Relaxed point defects in CaTbAlTe4 (Pnma)

Each is one defect in a periodic cell, named by the atoms that it adds and removes. Nearby atoms may have rearranged, and its site needn't be the most stable one. Unless it was free, the lattice is the bulk crystal's, which may come from another functional.

Al in place of one Te atom (Al9Ca8Tb8Te31, charge +1), relaxed in r2SCAN+rVV10:
56
Lattice="0 8.8649 -7.1901 0 8.8649 7.1901 15.1981 0 0" pbc="T T T"
Ca 0.099 8.82 -7.026
Te 10.195 8.988 -5.443
Te 6.085 6.621 -5.309
Te 2.719 9.262 -5.258
Te 14.272 11.114 -5.131
Al 1.586 11.526 -4.303
Ca 7.68 4.475 -3.626
Tb 3.565 6.774 -3.585
Ca 7.546 8.863 -3.624
Tb 11.643 11.034 -3.616
Ca 7.601 13.22 -3.641
Al 13.751 6.663 -2.907
Te 0.985 6.684 -1.972
Te 1.131 15.079 -1.959
Te 5.041 4.633 -1.876
Te 12.484 4.594 -1.869
Te 9.046 11.04 -1.944
Al 2.056 12.323 -1.902
Te 12.55 8.709 -1.761
Te 4.848 13.299 -1.835
Te 1.372 2.083 -1.67
Te 8.638 6.698 -1.66
Te 4.946 8.775 -1.703
Te 12.615 13.316 -1.719
Te 8.507 15.419 -1.609
Al 6.21 6.664 -0.685
Al 6.063 15.511 -0.68
Tb 4.015 2.265 -0.127
Ca 15.08 4.355 -0.106
Ca 15.129 8.795 0.034
Tb 11.121 15.476 -0.024
Tb 11.146 6.621 0.052
Tb 3.997 11.071 0.237
Ca 15.112 13.301 0.351
Al 9.018 11.047 0.631
Al 8.959 2.19 0.659
Te 2.644 4.571 1.327
Te 6.523 2.183 1.596
Te 13.759 6.561 1.688
Te 6.606 11.108 1.665
Te 13.653 15.59 1.718
Te 10.217 4.229 1.773
Te 2.506 8.962 1.811
Te 10.189 8.979 1.802
Te 10.29 13.065 1.755
Te 6.251 6.624 1.894
Te 14.109 10.962 1.982
Te 2.596 13.134 2.011
Al 1.327 11.026 2.971
Tb 3.645 6.558 3.411
Ca 7.567 8.844 3.626
Tb 11.58 10.984 3.678
Al 13.829 6.431 4.259
Te 4.865 8.658 5.334
Te 9.009 11.055 5.278
Te 12.743 8.574 5.368

Al in place of one Te atom (Al9Ca8Tb8Te31, charge +3), relaxed in r2SCAN+rVV10:
56
Lattice="0 8.8649 -7.1901 0 8.8649 7.1901 15.1981 0 0" pbc="T T T"
Ca 0.015 8.885 -7.049
Te 10.188 8.95 -5.399
Te 6.067 6.569 -5.266
Te 2.666 9.15 -5.242
Te 14.174 11.098 -5.086
Al 1.372 11.128 -4.152
Tb 3.501 6.598 -3.62
Ca 7.538 8.827 -3.627
Ca 7.645 4.431 -3.548
Tb 11.517 10.981 -3.509
Al 13.764 6.606 -2.888
Al 2.304 12.959 -2.59
Te 0.999 6.673 -1.916
Te 8.934 11.035 -1.896
Te 4.894 13.416 -1.862
Te 12.531 4.539 -1.833
Te 4.937 4.605 -1.782
Te 12.529 8.649 -1.769
Te 4.895 8.711 -1.806
Te 1.455 2.121 -1.691
Te 12.566 13.332 -1.734
Te 8.603 6.678 -1.65
Te 8.528 15.335 -1.578
Al 6.186 6.667 -0.696
Al 6.143 15.616 -0.61
Ca 15.12 4.344 -0.058
Tb 4.018 2.267 0
Tb 11.112 6.563 0.037
Tb 11.127 15.466 0.046
Ca 15.012 8.713 0.106
Tb 4.288 11.036 0.067
Ca 15.019 13.333 0.212
Al 8.989 2.146 0.666
Al 9.033 11.028 0.674
Te 6.545 2.164 1.606
Te 2.536 9.079 1.629
Te 13.709 6.482 1.705
Te 2.6 13.088 1.689
Te 13.697 15.582 1.732
Te 10.25 4.175 1.78
Te 2.61 4.455 1.793
Te 10.253 8.965 1.778
Te 6.622 11.022 1.763
Te 10.25 13.07 1.798
Te 6.253 6.652 1.885
Te 14.14 11.01 1.965
Al 1.364 11.093 2.916
Tb 3.713 6.939 3.388
Ca 7.63 4.361 3.493
Ca 7.722 8.773 3.662
Tb 11.594 10.995 3.665
Al 13.732 6.472 4.254
Te 1.115 6.442 5.172
Te 9.038 11.034 5.295
Te 12.691 8.587 5.392
Te 4.992 8.781 5.406

Al in place of one Te atom (Al9Ca8Tb8Te31, charge +5), loosely relaxed in r2SCAN+rVV10:
56
Lattice="0 8.8649 -7.1901 0 8.8649 7.1901 15.1981 0 0" pbc="T T T"
Ca 15.113 8.841 -7.044
Te 2.596 9.032 -5.304
Te 10.058 9.015 -5.271
Te 6.093 6.965 -5.183
Te 14.07 11.067 -5.131
Al 1.295 11.068 -4.185
Ca 7.875 4.829 -3.843
Tb 3.437 6.644 -3.623
Tb 11.615 11.086 -3.39
Ca 7.568 8.834 -3.225
Ca 7.576 13.339 -3.21
Al 13.817 6.594 -2.854
Te 1.037 6.554 -1.86
Te 5.049 4.4 -1.758
Te 12.571 8.655 -1.784
Te 12.569 13.511 -1.787
Te 1.146 2.215 -1.666
Te 12.55 4.529 -1.717
Te 8.956 11.08 -1.722
Te 4.896 8.484 -1.564
Te 1.479 11.079 -1.638
Te 4.894 13.691 -1.57
Te 8.714 6.583 -1.498
Te 8.704 15.601 -1.487
Al 6.332 6.546 -0.531
Al 6.316 15.636 -0.531
Tb 3.527 2.215 -0.057
Ca 0.045 8.835 0.002
Tb 3.973 11.087 -0.01
Ca 0.037 13.323 -0.005
Tb 11.316 6.617 0.11
Tb 11.315 15.552 0.105
Ca 15.097 4.441 0.151
Al 9.527 2.214 0.551
Al 9.142 11.08 0.837
Te 13.797 6.708 1.781
Te 10.415 9.035 1.808
Te 10.415 13.126 1.801
Te 13.793 15.45 1.778
Te 2.577 4.254 1.885
Te 10.044 4.282 1.916
Te 2.661 9.075 1.893
Te 6.577 11.082 1.899
Te 14.167 11.082 1.86
Te 2.651 13.104 1.883
Te 6.096 6.324 2.003
Al 1.328 11.088 2.945
Ca 7.865 8.472 3.343
Tb 3.435 6.643 3.547
Tb 11.825 11.085 3.63
Al 13.822 6.708 4.337
Al 6.276 11.085 4.56
Te 8.86 11.08 5.213
Te 1.044 6.731 5.327
Te 5.035 8.903 5.415
Te 12.558 8.77 5.469

Al in place of one Te atom (Al9Ca8Tb8Te31, charge -1, atomic moments summing to 0.7 μB), relaxed in r2SCAN+rVV10:
56
Lattice="0 8.8649 -7.1901 0 8.8649 7.1901 15.1981 0 0" pbc="T T T"
Te 2.6 9.003 -5.455
Te 10.172 9.017 -5.418
Te 14.091 11.08 -5.369
Te 6.175 6.666 -5.28
Al 1.322 11.081 -4.235
Tb 3.589 6.706 -3.633
Ca 7.548 8.882 -3.564
Tb 11.629 11.092 -3.626
Ca 7.542 13.279 -3.558
Al 13.828 6.686 -2.949
Te 1.042 6.718 -1.956
Te 9.044 11.08 -1.923
Te 4.986 4.592 -1.808
Te 12.57 4.63 -1.844
Te 12.591 8.737 -1.83
Te 12.591 13.436 -1.824
Te 1.383 2.217 -1.669
Te 8.644 6.656 -1.65
Te 4.938 8.712 -1.727
Al 1.578 11.085 -1.74
Te 4.928 13.447 -1.724
Te 8.637 15.508 -1.643
Al 6.203 6.639 -0.675
Al 6.193 15.519 -0.673
Tb 3.958 2.216 -0.036
Ca 15.195 4.466 -0.025
Tb 11.188 6.67 0.018
Ca 0.036 8.94 0.017
Ca 0.042 13.227 0.024
Tb 11.186 15.507 0.017
Ca 0.001 17.694 -0.026
Tb 3.874 11.071 0.069
Al 8.932 2.219 0.678
Al 8.953 11.078 0.654
Te 6.541 11.081 1.635
Te 6.508 2.215 1.652
Te 2.598 4.296 1.732
Te 13.77 6.681 1.661
Te 13.767 15.483 1.665
Te 10.161 4.29 1.771
Te 10.214 9.035 1.774
Te 10.221 13.123 1.761
Te 6.177 6.637 1.91
Te 2.565 8.994 1.92
Te 2.579 13.16 1.919
Te 14.109 11.083 1.988
Al 1.337 11.08 2.96
Tb 3.593 6.585 3.552
Ca 7.584 8.864 3.586
Ca 7.592 13.3 3.577
Tb 11.584 11.085 3.653
Al 13.835 6.613 4.237
Te 1.046 6.575 5.232
Te 12.578 8.668 5.337
Te 9.007 11.082 5.29
Te 4.97 8.702 5.384

Al in place of one Te atom (Al9Ca8Tb8Te31, charge -3), loosely relaxed in r2SCAN+rVV10:
56
Lattice="0 8.8649 -7.1901 0 8.8649 7.1901 15.1981 0 0" pbc="T T T"
Ca 0.133 8.919 -7.017
Al 2.879 8.815 -5.569
Te 10.187 9.043 -5.434
Te 6.239 6.591 -5.272
Te 14.166 11.142 -5.168
Al 1.673 10.727 -4.483
Tb 3.579 6.71 -3.67
Ca 7.551 4.4 -3.561
Ca 7.575 8.843 -3.593
Tb 11.662 11.092 -3.632
Ca 7.559 13.265 -3.594
Al 13.856 6.651 -2.93
Te 1.045 6.618 -1.912
Te 9.053 11.069 -1.923
Te 12.587 13.501 -1.85
Te 12.577 4.596 -1.829
Te 5.006 8.714 -1.762
Te 12.568 8.695 -1.835
Te 4.994 13.454 -1.75
Te 1.364 2.192 -1.714
Te 4.973 4.587 -1.747
Te 1.422 11.107 -1.75
Te 8.655 15.504 -1.658
Te 8.663 6.637 -1.646
Al 6.203 6.633 -0.665
Al 6.212 15.538 -0.659
Ca 0.032 8.918 -0.058
Tb 3.873 11.069 -0.059
Ca 0 4.405 0.043
Tb 11.194 6.646 0.027
Ca 0.054 13.316 -0.047
Tb 11.207 15.539 0.014
Tb 3.809 2.239 0.126
Al 8.898 2.252 0.685
Al 8.914 11.076 0.654
Te 6.5 11.072 1.637
Te 6.493 2.158 1.677
Te 13.769 6.718 1.664
Te 13.75 15.503 1.683
Te 10.194 4.298 1.785
Te 2.575 9.009 1.831
Te 10.175 9.023 1.776
Te 10.189 13.122 1.751
Te 2.613 13.16 1.8
Te 2.532 4.416 1.863
Te 6.214 6.665 1.93
Te 14.12 11.118 1.901
Al 1.365 11.119 2.907
Tb 3.618 6.65 3.575
Ca 7.55 8.888 3.632
Tb 11.614 11.073 3.602
Al 13.873 6.688 4.251
Te 1.064 6.722 5.275
Te 9.053 11.079 5.284
Te 4.979 8.72 5.444
Te 12.638 8.736 5.397

Al in place of one Te atom (Al9Ca8Tb8Te31, charge +2, atomic moments summing to 0.4 μB), relaxed in r2SCAN+rVV10:
56
Lattice="0 8.8649 -7.1901 0 8.8649 7.1901 15.1981 0 0" pbc="T T T"
Ca 0.062 8.842 -7.056
Te 13.667 6.736 -5.459
Te 10.191 8.975 -5.422
Te 6.083 6.6 -5.288
Te 2.685 9.196 -5.254
Te 14.219 11.095 -5.125
Al 1.478 11.333 -4.272
Ca 7.664 4.458 -3.59
Tb 3.538 6.689 -3.605
Ca 7.542 8.858 -3.634
Tb 11.582 11.011 -3.564
Al 13.762 6.639 -2.892
Al 2.165 12.575 -2.059
Te 1.129 15.158 -1.984
Te 0.999 6.675 -1.945
Te 8.995 11.046 -1.926
Te 4.878 13.369 -1.865
Te 4.991 4.621 -1.837
Te 12.513 4.571 -1.848
Te 4.927 8.75 -1.762
Te 12.546 8.686 -1.759
Te 1.415 2.098 -1.69
Te 8.622 6.699 -1.664
Te 12.59 13.316 -1.712
Te 8.523 15.403 -1.604
Al 6.201 6.669 -0.698
Al 6.106 15.563 -0.648
Tb 4.017 2.271 -0.069
Ca 15.119 4.347 -0.084
Tb 11.125 6.601 0.043
Tb 11.122 15.479 0.01
Ca 15.069 8.722 0.087
Tb 4.126 11.058 0.127
Ca 15.041 13.325 0.308
Al 9.021 11.045 0.647
Al 8.971 2.176 0.665
Te 6.533 2.195 1.603
Te 2.633 4.48 1.556
Te 13.724 6.5 1.702
Te 2.533 9.015 1.718
Te 6.604 11.087 1.695
Te 10.242 4.207 1.773
Te 10.209 8.98 1.794
Te 10.271 13.072 1.775
Te 6.259 6.651 1.881
Te 2.592 13.117 1.854
Te 14.127 10.972 1.971
Al 1.35 11.048 2.938
Tb 3.681 6.723 3.39
Ca 7.631 4.377 3.515
Ca 7.623 8.833 3.64
Tb 11.587 10.996 3.671
Al 13.782 6.435 4.262
Te 9.026 11.053 5.288
Te 12.722 8.575 5.37
Te 4.909 8.706 5.365

Al in place of one Te atom (Al9Ca8Tb8Te31, charge +4, atomic moments summing to 0.4 μB), relaxed in r2SCAN+rVV10:
56
Lattice="0 8.8649 -7.1901 0 8.8649 7.1901 15.1981 0 0" pbc="T T T"
Ca 15.115 8.817 -7.04
Te 10.131 9.045 -5.307
Te 2.589 9.053 -5.297
Te 6.095 6.913 -5.208
Te 14.052 11.076 -5.159
Al 1.26 11.079 -4.191
Ca 7.865 4.769 -3.824
Tb 3.428 6.639 -3.638
Tb 11.598 11.086 -3.38
Ca 7.649 8.816 -3.33
Ca 7.65 13.348 -3.324
Al 13.832 6.657 -2.821
Te 4.994 4.427 -1.779
Te 1.052 6.628 -1.819
Te 12.558 4.597 -1.699
Te 12.549 8.672 -1.732
Te 8.929 11.078 -1.742
Te 12.547 13.488 -1.728
Te 1.125 2.216 -1.648
Te 4.938 8.516 -1.635
Te 1.43 11.077 -1.639
Te 4.937 13.65 -1.629
Te 8.722 6.579 -1.515
Te 8.718 15.589 -1.508
Al 6.333 6.567 -0.565
Al 6.325 15.608 -0.564
Tb 3.543 2.226 -0.072
Tb 3.947 11.078 -0.046
Ca 15.1 4.473 0.15
Ca 15.173 8.891 0.062
Ca 15.171 13.265 0.057
Al 10.277 2.213 0.24
Tb 11.287 6.615 0.199
Tb 11.29 15.559 0.197
Al 9.112 11.082 0.82
Te 13.816 6.72 1.817
Te 10.407 9.067 1.824
Te 6.532 11.081 1.825
Te 10.41 13.096 1.815
Te 13.825 15.439 1.813
Te 10.126 4.248 1.876
Te 2.57 4.256 1.893
Te 2.627 9.087 1.889
Te 2.622 13.081 1.878
Te 6.096 6.384 1.978
Te 14.056 11.082 1.993
Al 1.264 11.084 2.954
Ca 7.86 8.528 3.369
Tb 3.434 6.653 3.55
Tb 11.64 11.084 3.856
Al 13.836 6.639 4.373
Al 6.184 11.083 4.502
Te 8.707 11.08 5.236
Te 1.058 6.66 5.371
Te 4.98 8.879 5.407
Te 12.57 8.703 5.489

Al in place of one Te atom (Al9Ca8Tb8Te31, charge -2, atomic moments summing to 0.4 μB), relaxed in r2SCAN+rVV10:
56
Lattice="0 8.8649 -7.1901 0 8.8649 7.1901 15.1981 0 0" pbc="T T T"
Ca 0.088 8.923 -7.114
Al 2.783 8.79 -5.434
Te 10.187 9.04 -5.429
Te 6.214 6.612 -5.261
Te 14.221 11.109 -5.155
Al 1.696 10.91 -4.462
Ca 7.575 4.411 -3.571
Tb 3.61 6.575 -3.602
Ca 7.566 8.858 -3.576
Tb 11.666 11.093 -3.634
Ca 7.572 13.275 -3.575
Al 13.836 6.646 -2.955
Te 1.035 6.63 -1.948
Te 12.57 8.695 -1.855
Te 9.067 11.075 -1.925
Te 12.575 13.495 -1.857
Te 12.564 4.603 -1.838
Te 1.459 11.112 -1.762
Te 1.37 2.216 -1.717
Te 5.021 4.519 -1.7
Te 4.979 8.665 -1.744
Te 4.981 13.469 -1.748
Te 8.651 6.643 -1.637
Te 8.639 15.515 -1.639
Al 6.209 6.61 -0.639
Al 6.198 15.546 -0.648
Ca 0.034 8.913 -0.074
Tb 3.927 11.057 -0.058
Ca 0.036 13.302 -0.065
Ca 15.177 4.413 0.026
Tb 11.189 6.659 0.026
Tb 11.193 15.538 0.012
Tb 3.775 2.158 0.176
Al 8.939 11.084 0.649
Al 8.898 2.235 0.681
Te 6.523 11.08 1.629
Te 6.496 2.188 1.688
Te 13.771 6.708 1.655
Te 13.768 15.507 1.659
Te 10.187 4.286 1.768
Te 2.557 4.474 1.794
Te 2.574 9.025 1.827
Te 10.189 9.033 1.774
Te 2.605 13.144 1.781
Te 10.205 13.13 1.755
Te 14.12 11.101 1.889
Te 6.222 6.668 1.95
Al 1.351 11.116 2.906
Tb 3.619 6.676 3.578
Ca 7.568 8.897 3.629
Tb 11.618 11.08 3.608
Al 13.858 6.677 4.237
Te 1.056 6.701 5.247
Te 9.052 11.085 5.289
Te 4.983 8.745 5.445
Te 12.618 8.727 5.375

Tb in place of one Ca atom (Al16Ca15Tb17Te64, charge +1), relaxed in r2SCAN+rVV10:
112
Lattice="0 -8.8649 -14.3802 0 8.8649 -14.3802 15.1981 -8.8649 0" pbc="T T T"
Ca 7.601 -4.427 -25.172
Tb 3.607 -2.257 -25.178
Tb 11.572 -6.637 -25.117
Te 9.016 -6.647 -23.477
Te 1.063 -2.209 -23.521
Te 12.592 -9.012 -23.406
Te 12.587 -4.272 -23.398
Te 4.972 -0.162 -23.353
Te 4.991 -4.281 -23.329
Te 1.424 2.206 -23.275
Te 8.652 -2.215 -23.211
Al 6.227 -2.212 -22.235
Tb 4.006 -6.659 -21.59
Ca -0.001 0 -21.564
Tb 11.189 -2.214 -21.539
Al 8.973 -6.646 -20.902
Te 13.761 -11.083 -19.889
Te 6.548 -6.65 -19.926
Te 10.224 -8.698 -19.8
Te 10.222 -4.592 -19.798
Te 2.618 0.16 -19.751
Te 2.61 -4.616 -19.719
Te 6.16 -2.215 -19.663
Te 14.148 -6.646 -19.617
Al 1.352 -6.669 -18.647
Al 1.373 2.209 -18.64
Ca 7.605 -8.86 -17.974
Tb 11.61 -6.651 -17.95
Ca 7.6 -4.432 -17.983
Tb 3.589 -2.212 -18.008
Ca 7.596 0 -17.978
Al 13.822 -11.074 -17.316
Al 13.825 -2.215 -17.302
Te 9.037 -6.64 -16.292
Te 1.05 -2.218 -16.336
Te 9.039 2.208 -16.289
Te 1.059 6.693 -16.287
Te 12.58 -13.129 -16.202
Te 4.973 -9.028 -16.152
Te 12.582 -9.021 -16.204
Te 4.98 -4.274 -16.152
Te 12.583 -4.255 -16.195
Te 12.637 -0.123 -16.157
Te 4.982 -0.167 -16.15
Te 1.439 2.218 -16.067
Te 4.975 4.593 -16.145
Te 8.647 -11.08 -16.021
Te 1.392 -6.682 -16.046
Te 8.655 -2.218 -16.024
Al 6.226 -11.084 -15.044
Al 6.226 -2.216 -15.039
Ca 15.191 -13.27 -14.382
Tb 11.184 -11.07 -14.355
Tb 4.035 -6.642 -14.418
Ca 0 0 -14.38
Tb 4.013 2.207 -14.406
Ca 0.005 4.406 -14.379
Tb 11.164 -2.221 -14.343
Al 8.971 -6.647 -13.722
Al 8.972 2.22 -13.716
Te 13.757 -11.082 -12.693
Te 6.543 -6.645 -12.736
Te 13.806 -2.182 -12.715
Te 6.549 2.216 -12.739
Te 10.222 -13.457 -12.616
Te 2.561 -8.74 -12.604
Te 10.216 -8.696 -12.611
Te 2.614 -4.608 -12.566
Te 10.217 -4.589 -12.608
Te 2.616 0.157 -12.556
Te 10.225 0.164 -12.609
Te 2.617 4.265 -12.559
Te 14.138 -15.558 -12.474
Te 6.159 -11.072 -12.472
Te 6.161 -2.224 -12.469
Te 14.148 -6.646 -12.424
Al 1.373 -6.648 -11.459
Al 1.375 2.21 -11.445
Ca 7.602 -8.864 -10.782
Tb 11.609 -6.651 -10.753
Ca 7.598 -4.431 -10.777
Tb 3.587 -2.213 -10.81
Ca 7.593 -0.003 -10.787
Al 13.825 -11.074 -10.12
Al 13.846 -2.195 -10.114
Te 9.038 -6.649 -9.098
Te 1.05 -2.218 -9.143
Te 12.579 -9.025 -9.01
Te 4.975 -4.272 -8.963
Te 12.587 -4.248 -9.042
Te 4.974 -0.165 -8.96
Te 1.436 2.22 -8.872
Te 8.649 -2.213 -8.834
Al 6.224 -2.218 -7.859
Tb 4.009 -6.65 -7.221
Ca 0 -4.432 -7.19
Tb 11.191 -2.205 -7.17
Ca 0 0.002 -7.197
Ca 0 4.433 -7.19
Al 8.971 -6.652 -6.525
Te 13.774 -11.069 -5.486
Te 6.546 -6.649 -5.549
Te 10.226 -8.702 -5.407
Te 2.611 -4.592 -5.363
Te 10.206 -4.583 -5.431
Te 2.605 0.148 -5.354
Te 6.182 -2.217 -5.283
Te 14.134 -6.654 -5.24
Tb 11.59 -6.607 -3.583
Ca 7.597 -4.437 -3.588
Tb 3.626 -2.227 -3.643
Tb 0 0 0

Ca in place of one Tb atom (Al16Ca17Tb15Te64, charge -1), relaxed in r2SCAN+rVV10:
112
Lattice="0 -8.8649 -14.3802 0 8.8649 -14.3802 15.1981 -8.8649 0" pbc="T T T"
Ca 7.592 -4.435 -25.174
Tb 3.604 -2.206 -25.191
Tb 11.611 -6.648 -25.137
Te 9.029 -6.649 -23.486
Te 1.05 -2.225 -23.533
Te 12.568 -9.035 -23.405
Te 4.984 -4.294 -23.355
Te 12.568 -4.262 -23.404
Te 4.994 -0.197 -23.374
Te 1.363 2.216 -23.264
Te 8.652 -2.235 -23.218
Al 6.213 -2.22 -22.255
Tb 3.999 -6.651 -21.608
Ca -0.001 -4.428 -21.572
Ca 0.004 0.004 -21.575
Tb 11.183 -2.213 -21.543
Al 8.962 -6.649 -20.913
Te 13.757 -11.082 -19.884
Te 6.54 -6.649 -19.93
Te 10.208 -8.701 -19.803
Te 10.208 -4.597 -19.804
Te 2.612 -4.595 -19.747
Te 6.164 -2.228 -19.673
Te 2.566 0.128 -19.725
Te 14.139 -6.649 -19.612
Al 1.372 -6.65 -18.641
Al 1.385 2.214 -18.645
Ca 7.586 -8.867 -17.978
Tb 11.609 -6.648 -17.955
Ca 7.586 -4.432 -17.978
Tb 3.58 -2.189 -18.025
Ca 7.597 0.004 -17.995
Al 13.832 -11.083 -17.311
Al 13.832 -2.214 -17.31
Te 9.028 -6.65 -16.292
Te 1.051 -2.233 -16.322
Te 9.034 2.216 -16.288
Te 1.051 6.663 -16.321
Te 12.578 -13.136 -16.206
Te 4.972 -9.029 -16.15
Te 12.575 -9.031 -16.209
Te 12.575 -4.267 -16.208
Te 4.983 -0.159 -16.153
Te 12.578 -0.161 -16.206
Te 4.984 4.589 -16.153
Te 1.432 -6.649 -16.069
Te 4.972 -4.272 -16.15
Te 1.421 2.215 -16.059
Te 8.65 -11.08 -16.029
Te 8.65 -2.218 -16.029
Al 6.222 -11.084 -15.052
Al 6.222 -2.216 -15.051
Ca 15.196 -13.3 -14.38
Tb 11.186 -11.082 -14.356
Tb 4.001 -6.651 -14.4
Tb 11.185 -2.214 -14.356
Ca 0.002 -0.004 -14.386
Tb 3.995 2.214 -14.42
Ca 0.001 4.434 -14.386
Al 8.967 -6.65 -13.719
Al 8.969 2.216 -13.719
Te 13.759 -11.08 -12.697
Te 6.546 -6.65 -12.741
Te 13.758 -2.219 -12.698
Te 6.542 2.216 -12.747
Te 10.213 -13.459 -12.611
Te 2.599 -8.699 -12.55
Te 10.214 -8.705 -12.614
Te 2.6 -4.601 -12.552
Te 10.213 -4.594 -12.615
Te 2.615 0.163 -12.56
Te 10.214 0.161 -12.61
Te 2.615 4.268 -12.562
Te 14.12 -15.514 -12.459
Te 6.173 -11.081 -12.483
Te 6.173 -2.218 -12.483
Te 14.142 -6.649 -12.431
Al 1.372 2.215 -11.455
Al 1.336 -6.649 -11.426
Ca 7.59 -8.869 -10.775
Tb 11.595 -6.648 -10.755
Ca 7.59 -4.43 -10.775
Tb 3.604 -2.23 -10.811
Ca 7.592 0.002 -10.794
Al 13.827 -11.079 -10.123
Al 13.827 -2.219 -10.124
Te 1.051 -2.209 -9.151
Te 9.033 -6.649 -9.086
Te 12.578 -9.025 -9.019
Te 12.578 -4.273 -9.019
Te 4.994 -4.238 -8.993
Te 4.984 -0.141 -8.975
Te 1.419 2.215 -8.879
Te 8.652 -2.199 -8.838
Al 6.213 -2.215 -7.875
Ca 15.196 -8.871 -7.192
Ca 4.008 -6.652 -7.231
Ca 0.005 -4.438 -7.194
Tb 11.183 -2.218 -7.163
Al 8.943 -6.649 -6.501
Te 13.757 -11.081 -5.503
Te 6.562 -6.649 -5.507
Te 10.233 -8.701 -5.421
Te 10.232 -4.596 -5.422
Te 2.612 0.16 -5.366
Te 2.567 -4.566 -5.345
Te 6.163 -2.206 -5.294
Te 14.144 -6.649 -5.239
Tb 11.602 -6.648 -3.568
Ca 7.596 -4.437 -3.615
Tb 3.579 -2.248 -3.645
Ca 15.196 -8.863 0.001
